Relaxed point defects in K2SbH (I4mm)

Each is one defect in a periodic cell, named by the atoms that it adds and removes. Nearby atoms may have rearranged, and its site needn't be the most stable one. Unless it was free, the lattice is the bulk crystal's, which may come from another functional.

Sb in place of one K atom (H12K23Sb13, charge +4), relaxed in r2SCAN+rVV10:
48
Lattice="0 12.0405 0 3.0101 3.0101 11.8935 12.0405 6.0202 0" pbc="T T T"
Sb 11.976 11.376 0.274
Sb 11.937 6.871 0.474
H 12.046 12.453 1.629
H 5.932 5.959 1.745
H 5.946 11.946 1.721
K 3.09 6.057 1.914
K 6.053 9 1.852
K 3.112 11.99 1.95
K 5.93 15.007 1.872
H 12.294 17.969 1.885
K 8.839 12.037 1.996
K 8.793 5.92 2.106
Sb 11.983 9.169 2.118
K 11.976 15.176 2.296
Sb 2.364 2.948 3.612
Sb 9.603 8.936 3.672
Sb 3.074 9.062 3.862
Sb 8.917 14.972 3.945
H 1.795 4.075 4.787
H 10.109 10.107 4.835
H 2.882 9.093 5.599
H 9.065 15.048 5.683
K 3.004 6.194 5.918
K 9.202 5.835 6.044
K 5.936 9.065 5.965
K 2.905 11.97 5.965
K 6.065 14.985 6.004
K 12.064 14.921 6.079
K 9.053 12.207 6.155
K 12.009 8.772 6.325
Sb 6.092 5.991 7.737
Sb 12.096 11.852 7.934
Sb 5.963 11.988 7.93
Sb 12.119 17.853 8.123
H 6.069 5.986 9.488
K 3.134 5.971 9.591
K 3.068 11.404 9.748
H 12.163 11.908 9.682
H 5.988 12.019 9.681
K 6.214 8.874 9.832
K 6.013 15.055 9.849
K 9.041 5.934 9.929
K 9.014 11.932 9.927
K 11.872 14.77 9.949
H 12.024 17.789 9.866
K 12.066 8.944 10.041
Sb 9.053 8.963 11.887
Sb 8.943 14.995 11.861

Sb in place of one K atom (H12K23Sb13, charge -2), relaxed in r2SCAN+rVV10:
48
Lattice="0 12.0405 0 3.0101 3.0101 11.8935 12.0405 6.0202 0" pbc="T T T"
H 11.977 18.061 1.337
Sb 12.087 9.81 1.503
H 6.258 6.019 1.722
H 6.029 12.064 1.729
K 9.295 6.514 1.811
K 2.633 12.653 1.802
K 12.043 15.063 1.879
K 5.904 9.106 2.034
K 9.2 11.878 2.01
K 6.093 15.111 2.016
K 2.866 5.896 2.061
H 12.178 10.71 3.004
Sb 2.912 9.082 3.919
Sb 9.116 15.104 3.881
Sb 3.212 3.078 4.198
Sb 8.809 9.068 4.164
K 12.026 9.125 5.521
H 9.146 15.078 5.635
H 2.865 9.045 5.673
H 3.744 2.789 5.846
H 8.278 8.835 5.822
K 8.991 6.067 5.907
K 3.052 12.098 5.882
K 12.031 15.032 5.915
K 9.009 12.04 5.957
K 6.289 15.056 6.011
K 3.031 6.021 6.061
K 5.74 9.004 6.056
Sb 12.008 18.043 7.77
Sb 6.079 11.986 7.921
Sb 11.997 12.043 7.87
Sb 6.073 5.989 7.98
H 12.07 18.067 9.517
H 12.047 11.996 9.616
H 6.001 5.932 9.723
K 12 8.985 9.698
K 2.98 11.816 9.734
H 5.918 12.041 9.657
K 9.091 6.046 9.928
K 9.054 12.058 9.949
K 6.024 14.976 9.872
K 12.055 15.039 9.892
K 6.029 8.982 9.991
K 2.997 6.012 10.057
Sb 2.962 14.763 11.515
Sb 3.003 9.183 11.752
Sb 9.055 9.09 11.891
Sb 8.996 15.113 11.884

Sb in place of one K atom (H12K23Sb13, charge +3, atomic moments summing to 0.4 μB), relaxed in r2SCAN+rVV10:
48
Lattice="0 12.0405 0 3.0101 3.0101 11.8935 12.0405 6.0202 0" pbc="T T T"
Sb 11.995 11.468 0.176
Sb 11.963 6.842 0.462
H 12.049 12.443 1.607
H 5.933 5.958 1.746
H 5.955 11.95 1.728
K 3.051 6.015 1.915
K 6.076 9.005 1.89
K 5.906 15.016 1.903
H 12.285 17.927 1.874
K 3.092 12.005 1.97
K 8.892 11.995 1.994
K 8.838 5.949 2.099
Sb 11.991 9.181 2.138
K 11.983 15.138 2.239
Sb 2.514 2.904 3.671
Sb 9.462 8.909 3.727
Sb 3.074 9.039 3.87
Sb 8.923 14.975 3.941
H 1.852 4.064 4.77
H 10.066 10.112 4.808
H 2.892 9.083 5.609
H 9.067 15.049 5.681
K 3.02 6.152 5.919
K 6.004 9.039 5.944
K 9.169 5.865 6.034
K 2.914 11.975 5.962
K 6.006 14.983 5.968
K 9.037 12.177 6.124
K 12.059 14.934 6.06
K 12.011 8.795 6.255
Sb 6.08 5.975 7.774
Sb 12.086 11.869 7.937
Sb 5.965 11.981 7.931
Sb 12.095 17.879 8.104
H 6.049 5.98 9.523
K 3.115 5.989 9.648
H 12.149 11.921 9.684
H 5.989 12.022 9.682
K 3.051 11.438 9.771
H 12.026 17.795 9.848
K 9.034 5.943 9.934
K 6.169 8.882 9.853
K 9.015 11.942 9.932
K 5.983 15.055 9.869
K 12.092 8.949 10.039
K 11.905 14.802 9.962
Sb 9.057 8.972 11.89
Sb 8.946 15.002 11.87

Sb in place of one K atom (H12K23Sb13, charge +1, atomic moments summing to 0.4 μB), relaxed in r2SCAN+rVV10:
48
Lattice="0 12.0405 0 3.0101 3.0101 11.8935 12.0405 6.0202 0" pbc="T T T"
Sb 0.145 0.231 0.134
Sb 0.184 5.656 0.227
H 6.128 5.988 1.702
H 6.094 12.056 1.708
Sb 0.574 2.998 1.793
H 11.871 12.334 1.789
K 6.183 15.053 1.841
H 12.011 17.791 1.78
K 3.22 6.126 1.949
K 3.18 11.933 1.911
K 6.055 9.028 2.019
K 9.136 6.254 2.07
K 9.092 11.831 2.113
K 12.026 15.059 2.091
Sb 2.99 3.001 3.521
Sb 9.003 15.07 3.912
Sb 2.958 9.036 3.952
Sb 8.871 9.042 4.161
H 2.374 3.059 5.167
H 2.907 9.035 5.695
H 9.101 15.043 5.657
K 11.865 9.024 5.783
K 2.944 5.986 5.897
H 8.557 9.029 5.882
K 2.954 12.074 5.905
K 6.027 15.043 5.923
K 8.986 6.008 5.995
K 5.843 9.024 6.027
K 8.974 12.066 6.006
K 11.994 15.058 5.993
Sb 5.958 5.996 7.919
Sb 5.973 12.044 7.942
Sb 12.045 12.026 7.882
Sb 12.078 18.057 7.931
H 12.049 11.986 9.631
H 5.902 5.903 9.664
H 5.913 12.183 9.684
H 12.051 18.096 9.682
K 2.975 5.986 9.867
K 9.045 6.013 9.881
K 6.146 8.998 9.902
K 12.106 9.037 9.865
K 3.033 12.043 9.881
K 9.059 12.036 9.916
K 12.135 15.003 9.927
K 6.14 15.066 9.901
Sb 9.169 9.052 11.849
Sb 9.169 15.028 11.856

Sb in place of one K atom (H12K23Sb13, charge -1, atomic moments summing to 0.4 μB), loosely relaxed in r2SCAN+rVV10:
48
Lattice="0 12.0405 0 3.0101 3.0101 11.8935 12.0405 6.0202 0" pbc="T T T"
H 12.002 18.022 1.468
H 6.17 6.031 1.692
H 6.003 12.064 1.695
Sb 12.053 9.991 1.79
K 9.208 6.265 1.885
K 2.777 12.303 1.92
K 12.038 15.012 1.949
K 5.943 9.095 1.968
K 9.029 12.002 2.024
K 6.078 15.101 1.963
K 3.005 5.978 2.063
H 12.106 11.026 3.205
Sb 2.968 9.088 3.901
Sb 9.07 15.114 3.888
Sb 8.878 9.057 4.031
Sb 3.173 3.036 4.064
K 12.041 9.081 5.575
H 9.102 15.078 5.637
H 2.919 9.065 5.65
H 3.472 2.93 5.793
H 8.588 8.986 5.765
K 9.002 6.064 5.914
K 9.021 12.031 5.929
K 3.047 12.089 5.912
K 12.039 15.028 5.888
K 3.018 6.007 6
K 5.88 9.001 5.971
K 6.173 15.042 5.964
Sb 12.018 12.016 7.841
Sb 12.029 18.024 7.8
Sb 6.039 5.985 7.932
Sb 6.044 11.981 7.906
H 12.052 18.083 9.547
H 12.039 11.99 9.588
H 5.965 12.051 9.648
H 6.019 5.985 9.677
K 12.024 8.983 9.746
K 2.99 11.846 9.787
K 12.059 15.002 9.84
K 9.066 6.036 9.886
K 6.011 8.973 9.915
K 9.045 12.05 9.901
K 6.011 14.998 9.862
K 2.992 5.945 10.051
Sb 2.985 14.784 11.637
Sb 3.002 9.061 11.811
Sb 9.037 9.08 11.848
Sb 9.022 15.106 11.845

Sb in place of one H atom (H11K24Sb13, charge +2), relaxed in r2SCAN+rVV10:
48
Lattice="0 12.0405 0 3.0101 3.0101 11.8935 12.0405 6.0202 0" pbc="T T T"
Sb 12.025 17.626 0.621
H 12.094 11.622 1.514
K 12.036 14.296 1.551
H 5.886 6.072 1.667
H 6.062 12.085 1.686
K 2.978 5.942 1.791
K 9.063 11.934 1.83
K 8.771 6.41 1.902
K 5.805 9.19 1.87
K 3.22 12.49 1.88
K 6.215 15.215 1.872
K 12.036 8.894 2.164
Sb 12.036 17.253 3.41
Sb 2.434 9.49 3.617
Sb 9.614 15.464 3.625
Sb 3.152 3.256 3.958
Sb 8.893 9.185 3.97
H 2.615 9.383 5.36
H 9.456 15.314 5.37
H 3.139 3.19 5.702
H 8.889 9.149 5.715
K 2.956 12.308 5.94
K 2.952 6.117 5.99
K 9.095 6.217 5.975
K 12.051 8.983 5.956
K 5.968 9.101 5.964
K 9.112 12.065 5.986
K 6.089 15.138 5.959
K 12.058 14.96 6.241
Sb 5.996 5.986 7.841
Sb 6.019 12.096 7.804
Sb 12.058 18.021 7.928
Sb 12.075 11.883 7.961
H 5.99 6.119 9.581
H 6.05 12.064 9.552
H 12.008 12.049 9.695
H 12.059 17.997 9.68
K 6.016 9.005 9.784
K 3.035 11.848 9.83
K 3.034 5.581 9.907
K 9.001 6.059 9.851
K 9.036 12.072 9.862
K 6.036 14.967 9.937
K 12.056 14.968 9.895
K 12.046 8.874 10
Sb 3.03 8.511 11.655
Sb 8.946 9.144 11.808
Sb 9.094 15.161 11.828

Sb in place of one H atom (H11K24Sb13, charge -2), relaxed in r2SCAN+rVV10:
48
Lattice="0 12.0405 0 3.0101 3.0101 11.8935 12.0405 6.0202 0" pbc="T T T"
Sb 12.041 18.061 0.475
H 5.952 6.055 1.638
H 6.114 12.008 1.624
H 12.013 12.021 1.654
K 3.011 6.011 1.936
K 6.022 9.034 1.927
K 9.032 12.053 1.919
K 6.016 15.05 1.929
K 8.94 6.02 2.076
K 12.039 9.117 2.089
K 3.118 12.044 2.105
K 12.047 14.977 2.067
Sb 12.048 18.069 3.463
Sb 3.224 3.224 3.917
Sb 3.228 8.797 3.906
Sb 8.817 9.264 3.914
Sb 8.826 14.846 3.907
H 2.95 2.905 5.616
H 9.058 8.988 5.625
H 2.964 9.087 5.613
H 9.073 15.146 5.614
K 9.175 6.026 5.688
K 12.038 8.889 5.722
K 2.872 12.037 5.73
K 12.052 15.198 5.676
K 3.072 6.015 6.027
K 6.023 9.021 5.995
K 8.967 12.052 5.996
K 6.031 15.05 6.027
Sb 12.055 12.008 7.877
Sb 12.065 18.086 7.907
Sb 6.049 5.992 7.992
Sb 5.944 12.055 7.977
H 12.033 12.047 9.63
H 6.149 6.028 9.741
H 5.892 12.031 9.73
H 12.05 18.061 9.664
K 12.091 15.035 9.792
K 9.079 6.021 9.852
K 5.971 9.029 9.902
K 9.028 12.035 9.861
K 12.16 9.039 10.008
K 2.966 12.176 10.044
K 3.02 5.888 10.079
K 5.904 15.039 10.105
Sb 2.999 9.035 11.802
Sb 9.004 9.028 11.787
Sb 9.077 15.047 11.773

Sb in place of one H atom (H11K24Sb13, charge -4), relaxed in r2SCAN+rVV10:
48
Lattice="0 12.0405 0 3.0101 3.0101 11.8935 12.0405 6.0202 0" pbc="T T T"
H 5.953 12.046 1.648
H 5.975 6.061 1.663
H 12.032 12.292 1.653
K 9.05 12.161 1.752
K 6.164 15.04 1.75
K 2.971 6.01 1.934
K 5.973 9.03 1.906
K 9.313 6.021 2.052
K 12.073 8.792 2.118
K 2.777 12.044 2.112
K 12.025 15.35 2.066
Sb 3.312 3.208 3.845
Sb 8.821 9.305 3.79
Sb 3.197 8.791 3.91
Sb 8.872 14.868 3.87
Sb 12.056 18.094 4.45
H 3.046 2.887 5.548
H 9.119 9.009 5.493
H 2.923 9.115 5.606
H 9.069 15.149 5.587
K 8.956 6.063 5.731
K 12.079 9.151 5.804
K 3.098 12.05 5.811
K 12.042 15.008 5.782
K 6.054 9.028 5.932
K 9.005 12.041 5.912
K 3.092 5.977 6.005
K 6.076 15.055 5.969
Sb 12.021 18.086 7.418
Sb 6.082 6.056 7.931
Sb 6.075 12.011 7.895
Sb 12.034 12.194 7.867
H 12.036 11.552 9.484
H 5.825 12.037 9.618
H 6.168 6.017 9.67
K 9.353 5.997 9.85
K 5.982 9.045 9.887
K 9.108 12.039 9.861
K 5.878 15.031 9.924
K 12.038 15.431 9.864
K 2.94 5.909 9.954
K 12.11 8.589 10.022
K 2.632 12.112 10.003
H 11.881 17.938 11.098
Sb 3.045 3.054 11.797
Sb 3.063 8.931 11.839
Sb 8.948 9.077 11.811
Sb 8.922 14.945 11.8

Sb in place of one H atom (H11K24Sb13, charge +1, atomic moments summing to 0.4 μB), loosely relaxed in r2SCAN+rVV10:
48
Lattice="0 12.0405 0 3.0101 3.0101 11.8935 12.0405 6.0202 0" pbc="T T T"
Sb 12.07 17.69 0.55
H 5.931 6.067 1.643
H 12.068 11.648 1.553
H 6.073 12.07 1.65
K 12.024 14.358 1.695
K 3.014 6.013 1.849
K 8.829 6.335 1.944
K 5.908 9.171 1.872
K 9.035 12.034 1.872
K 6.141 15.2 1.888
K 3.24 12.397 1.953
K 12.054 8.871 2.151
Sb 12.079 17.187 3.336
Sb 2.734 9.345 3.7
Sb 9.299 15.344 3.724
Sb 8.913 9.228 3.948
Sb 3.136 3.253 3.959
H 2.757 9.264 5.45
H 9.275 15.264 5.473
H 3.147 3.162 5.702
H 8.877 9.158 5.692
K 9.091 6.2 5.924
K 12.04 8.983 5.916
K 5.933 9.119 5.905
K 9.06 12.136 5.933
K 2.924 12.256 5.913
K 6.117 15.142 5.928
K 2.981 6.151 5.954
K 12.033 15.008 6.082
Sb 5.998 12.096 7.832
Sb 5.993 5.996 7.852
Sb 12.058 11.918 7.905
Sb 12.047 18.02 7.919
H 6.004 6.135 9.593
H 6.045 12.046 9.579
H 12.014 12.071 9.643
H 12.028 18.005 9.671
K 9.006 6.055 9.841
K 6.011 9.013 9.794
K 9.027 12.077 9.839
K 3.023 5.635 9.924
K 3.017 11.897 9.875
K 12.071 14.97 9.858
K 12.079 8.9 9.97
K 5.976 14.984 9.953
Sb 3.029 8.594 11.695
Sb 8.984 9.134 11.786
Sb 9.086 15.154 11.794

Sb in place of one H atom (H11K24Sb13, charge -3, atomic moments summing to 0.4 μB), relaxed in r2SCAN+rVV10:
48
Lattice="0 12.0405 0 3.0101 3.0101 11.8935 12.0405 6.0202 0" pbc="T T T"
H 6.022 6.036 1.681
H 6.022 12.061 1.664
H 12.026 12.285 1.668
K 9.047 12.218 1.757
K 6.111 15.04 1.798
K 2.971 5.921 1.947
K 5.974 9.033 1.901
K 9.246 6.118 1.991
K 12.003 8.827 2.048
K 2.806 11.955 2.048
K 12.082 15.29 1.995
Sb 8.82 9.361 3.809
Sb 3.168 3.041 3.897
Sb 3.197 8.732 3.912
Sb 8.967 15.035 3.877
Sb 12.071 18.108 4.489
H 9.097 9.057 5.513
H 3.033 2.898 5.635
H 2.946 9.084 5.607
H 9.07 15.145 5.617
K 8.91 6.167 5.75
K 11.986 9.221 5.817
K 3.16 11.96 5.833
K 12.124 14.953 5.781
K 6.047 9.029 5.948
K 9.009 12.125 5.91
K 3.081 5.917 6.02
K 6.068 15.055 5.957
Sb 12.025 18.082 7.369
Sb 6.081 6.051 7.924
Sb 6.094 12.006 7.891
Sb 12.031 12.209 7.873
H 12.038 11.541 9.478
H 5.81 12.083 9.605
H 6.19 5.974 9.657
K 9.344 5.997 9.853
K 5.988 9.043 9.906
K 9.114 12.04 9.887
K 5.866 15.034 9.925
K 12.047 15.413 9.864
K 2.94 5.91 9.956
K 12.104 8.589 10.017
K 2.661 12.098 9.983
H 11.917 17.947 10.924
Sb 3.025 3.042 11.809
Sb 8.955 9.068 11.83
Sb 8.913 14.969 11.818
Sb 3.062 8.931 11.851

H in place of one K atom (H13K23Sb12, charge -2), relaxed in r2SCAN+rVV10:
48
Lattice="0 12.0405 0 3.0101 3.0101 11.8935 12.0405 6.0202 0" pbc="T T T"
Sb 0.201 6.311 0.055
Sb 6.07 12.077 0.06
H 9.849 9.085 1.123
H 12.139 6.992 1.151
H 12.235 11.154 1.33
H 6.222 6.034 1.737
K 9.205 6.485 1.798
H 6.091 12.065 1.805
K 9.213 11.646 1.982
K 3.07 12.044 2.019
K 6.302 15.078 2.035
K 3.127 6.076 2.085
K 6.141 9.037 2.058
K 12.051 15.091 2.22
K 11.97 9.032 2.946
Sb 3.311 3.026 3.907
Sb 3.008 9.059 4.068
Sb 9.159 14.979 4.083
Sb 8.867 8.983 4.287
H 3.062 3.021 5.632
H 3.09 9.09 5.811
H 9.036 14.962 5.83
K 9.188 6.027 6.046
H 8.618 8.954 6.032
K 2.973 12.187 6.013
K 6.158 15.036 5.998
K 5.896 9.017 6.091
K 9.174 11.909 6.109
K 12.109 15.002 6.12
K 3.023 5.872 6.205
Sb 6.181 6.007 7.949
Sb 6.074 12.04 8.005
Sb 12.081 12.099 8.103
Sb 12.136 17.97 8.057
H 5.425 5.892 9.517
K 12.157 9.011 9.68
H 5.997 12.13 9.749
H 11.967 12.262 9.836
H 12.156 17.782 9.798
K 6.086 8.942 9.943
K 6.084 15.116 9.915
K 9.159 6.011 10.001
K 3.092 11.998 9.955
K 9.095 12.064 10.036
K 12.165 15.029 10.083
K 14.605 12.054 10.789
Sb 3.161 14.769 11.844
Sb 9.095 9.02 11.889

H in place of one Sb atom (H13K24Sb11, charge -2), relaxed in r2SCAN+rVV10:
48
Lattice="0 12.0405 0 3.0101 3.0101 11.8935 12.0405 6.0202 0" pbc="T T T"
Sb 0.159 5.839 0.003
H 9.099 14.944 0.619
H 5.927 5.98 1.616
H 5.98 12.073 1.565
H 12.098 12.027 1.738
K 6.344 15.031 1.686
H 11.995 17.958 1.705
K 8.997 5.945 1.803
K 5.872 8.994 1.824
K 8.998 12.29 1.764
K 11.692 15.008 1.893
K 3.086 5.973 1.969
K 11.992 8.949 2.039
K 3.039 12.113 2.034
Sb 8.864 9.194 3.724
Sb 2.808 9.135 3.894
Sb 2.908 3.021 4.005
Sb 8.929 15.146 3.985
H 8.911 9.052 5.472
H 2.954 9.033 5.633
K 8.72 6.201 5.728
H 8.864 15.221 5.748
H 2.978 3.06 5.751
K 2.793 6.115 5.819
K 5.902 9.116 5.801
K 9.013 12.143 5.808
K 5.926 15.034 5.832
K 11.834 15.502 5.949
K 11.777 9.238 6.051
K 2.711 12.111 6.302
Sb 5.675 5.981 7.765
Sb 6.059 12.038 7.8
Sb 11.993 12.541 7.753
H 13.54 17.678 8.696
H 11.949 11.867 9.358
H 5.879 6.122 9.491
H 6.275 12.057 9.533
K 8.664 5.965 9.73
K 9.19 11.955 9.749
K 6.059 8.967 9.755
K 5.978 15.059 9.789
K 2.735 5.952 9.871
K 12.215 15.617 9.94
K 3.533 11.923 10.216
K 12.174 7.557 10.252
Sb 9.007 8.984 11.719
Sb 8.965 14.957 11.7
Sb 3.108 15.076 11.853

H in place of one Sb atom (H13K24Sb11, charge +1, atomic moments summing to 0.2 μB), loosely relaxed in r2SCAN+rVV10:
48
Lattice="0 12.0405 0 3.0101 3.0101 11.8935 12.0405 6.0202 0" pbc="T T T"
H 6.083 5.968 1.644
H 11.974 12.089 1.633
H 11.986 18.027 1.611
H 6.055 12.069 1.652
K 3.002 6.029 1.904
K 9.036 6.023 1.913
K 6.015 9.026 1.918
K 12.035 9.024 1.86
K 2.995 12.046 1.869
K 12.036 15.063 1.908
K 9.034 12.047 1.951
K 6.017 15.049 1.951
Sb 3.003 3.013 3.857
Sb 3.003 9.037 3.868
Sb 9.032 9.03 3.869
Sb 9.035 15.059 3.88
H 2.973 2.995 5.606
H 2.998 9.045 5.617
H 9.055 9.024 5.617
H 9.049 15.075 5.629
K 12.044 9.127 5.748
K 8.981 6.028 5.786
K 3.068 12.045 5.758
K 12.046 14.981 5.776
K 3.059 6.023 5.86
K 6.017 9.032 5.867
K 8.983 12.041 5.878
K 6.014 15.056 5.876
Sb 6.072 6.024 7.825
Sb 5.968 12.035 7.824
Sb 12.039 12.046 7.816
H 6.008 6.022 9.572
H 6.015 12.04 9.571
H 12.05 12.035 9.564
K 3.058 6.026 9.81
K 6.019 9.024 9.835
K 8.978 12.036 9.837
K 6.026 15.044 9.824
K 8.916 6.015 9.947
K 12.024 9.158 9.916
K 3.116 12.037 9.921
K 12.031 14.908 9.943
H 12.097 18.048 10.149
H 12.122 18.027 10.924
Sb 3.003 3.017 11.759
Sb 3.005 9.033 11.782
Sb 9.024 9.029 11.794
Sb 9.033 15.043 11.799

H in place of one Sb atom (H13K24Sb11, charge -1, atomic moments summing to 0.3 μB), relaxed in r2SCAN+rVV10:
48
Lattice="0 12.0405 0 3.0101 3.0101 11.8935 12.0405 6.0202 0" pbc="T T T"
H 9.075 15.064 0.747
H 6.004 12.204 1.54
H 5.971 5.88 1.578
H 12.033 17.922 1.647
H 12.093 12.018 1.715
K 6.368 15.056 1.746
K 9.028 5.931 1.818
K 5.904 9.028 1.833
K 9.021 12.329 1.8
K 11.714 15.02 1.878
K 3.06 5.976 1.955
K 11.993 8.968 1.97
K 3.042 12.098 1.98
Sb 8.898 9.17 3.766
Sb 2.835 9.128 3.88
Sb 2.909 2.994 3.988
Sb 8.974 15.192 4.056
H 8.902 9.092 5.517
H 2.986 9.023 5.621
H 2.971 3.075 5.738
K 2.845 6.104 5.821
K 8.736 6.202 5.77
K 5.904 9.117 5.821
K 8.988 12.158 5.828
H 8.917 15.226 5.827
K 5.93 15.036 5.853
K 11.825 9.309 5.953
K 11.938 15.409 5.951
K 2.75 12.08 6.208
Sb 5.765 6.005 7.784
Sb 6.042 12.031 7.812
Sb 11.991 12.467 7.755
H 13.311 17.63 8.543
H 11.979 11.832 9.373
H 5.753 6.116 9.527
H 6.214 12.043 9.55
K 8.612 5.975 9.845
K 6.022 9 9.786
K 9.176 11.988 9.778
K 5.988 15.022 9.799
K 2.776 5.957 9.862
K 12.191 15.471 9.923
K 3.383 11.909 10.096
K 12.122 7.567 10.302
Sb 9.004 9.017 11.715
Sb 8.994 14.977 11.699
Sb 3.103 15.065 11.803
Sb 3.135 8.874 11.87

One H vacancy (H22K46Sb23, charge -1), relaxed in r2SCAN+rVV10:
91
Lattice="3.0101 -9.0304 11.8935 -12.0405 -6.0202 -7.929 6.0202 -12.0405 -7.929" pbc="T T T"
Sb -3.014 -15.041 -11.876
H -2.945 -14.989 -10.126
K -3.009 -18.049 -9.918
K -6.029 -15.039 -9.917
K 0.027 -15.029 -9.92
K -9.051 -12.008 -9.912
K -3.011 -12.031 -9.904
Sb 0.008 -18.047 -7.955
Sb -6.025 -12.027 -7.952
Sb -0.007 -12.038 -7.951
Sb -6.018 -18.051 -7.945
Sb 6.017 -12.038 -7.902
H -6.023 -18.069 -6.196
H 0.013 -18.07 -6.206
H -6.014 -12.029 -6.201
H 0.014 -12.036 -6.2
H -6.026 -6.022 -6.222
K -0.021 -21.087 -5.969
K -3.003 -18.068 -5.953
K 0.028 -15.034 -5.951
K -3.018 -12.04 -5.963
K 3.104 -12.043 -5.969
K -9.124 -6.016 -5.966
K -3.011 -24.209 -5.924
K -6.012 -15.039 -5.946
K -9.045 -12.012 -5.933
K -6.045 -9.02 -5.95
K 0.027 -9.048 -5.947
Sb -3.006 -21.074 -4.007
Sb -2.997 -15.052 -4.004
Sb 3 -15.05 -3.952
Sb -9.022 -9.026 -3.95
Sb -3.006 -9.034 -4.009
Sb 2.995 -9.027 -3.944
H -3.016 -21.078 -2.257
H 3.004 -21.071 -2.255
H -3.012 -15.058 -2.255
H -3.013 -9.026 -2.26
H -2.996 -2.993 -2.294
H 2.951 -15.106 -2.203
H -8.97 -9.089 -2.201
H 2.948 -8.962 -2.195
K -3.015 -24.173 -2
K -0.022 -21.098 -1.995
K -2.999 -18.061 -2.001
K 2.993 -18.069 -1.99
K -6.019 -15.054 -1.954
K -0.01 -15.057 -1.986
K 6.02 -15.032 -2.001
K -9.029 -12.044 -1.954
K -2.995 -12.04 -2.008
K 3.016 -12.037 -1.998
K -5.998 -9.005 -1.995
K -0.023 -9.015 -1.971
K -2.995 -6.001 -1.999
K -0.008 -2.88 -1.954
Sb -5.989 -18.098 -0.075
Sb 5.987 -18.032 -0.066
Sb -5.983 -12.007 -0.072
Sb -0.004 -18.069 -0.027
Sb 0.001 -12.044 -0.03
Sb -0.007 -6.014 -0.025
H -0.006 -18.066 1.722
H 6.031 -18.086 1.682
H -6.038 -18.043 1.672
H -6.027 -12.063 1.674
H -0.025 -12.038 1.719
H -0.013 -6.005 1.725
K 6.141 -21.072 2.014
K 3.028 -18.085 1.968
K -3.03 -18.045 1.963
K -6.15 -15.057 2.017
K 0.002 -15.059 1.976
K 6.044 -15.071 1.961
K -3.027 -12.052 1.964
K 3.008 -12.044 1.985
K -0.004 -9.036 1.988
K -3.001 -5.993 1.979
K 0 -2.917 1.962
Sb -3.01 -15.054 3.922
Sb 3.02 -15.066 3.921
Sb -3.027 -9.03 3.924
Sb 3.015 -9.03 3.932
H 2.998 -15.053 5.67
H 3.009 -9.03 5.681
K 0.004 -15.069 5.919
K 6.032 -15.098 5.934
K -3.054 -12.052 5.94
K 3.014 -12.046 5.961
K -0.012 -9.031 5.964
Sb -0.034 -12.075 7.852
